Relaxed crystal structures

ZrNiGe (P-62m), relaxed in r2SCAN:
{"group": "P-62m", "cell": {"a": 6.529, "c": 3.798}, "sites": [["Zr", "3f", 0.3996, 0, 0], ["Ni", "1a", 0, 0, 0], ["Ni", "2d", "1/3", "2/3", 0.5], ["Ge", "3g", 0.7333, 0, 0.5]]}

ZrNiGa (P-62m), relaxed in PBEsol:
{"group": "P-62m", "cell": {"a": 6.806, "c": 3.421}, "sites": [["Zr", "3f", 0.4034, 0, 0], ["Ni", "1a", 0, 0, 0], ["Ni", "2d", "1/3", "2/3", 0.5], ["Ga", "3g", 0.7409, 0, 0.5]]}
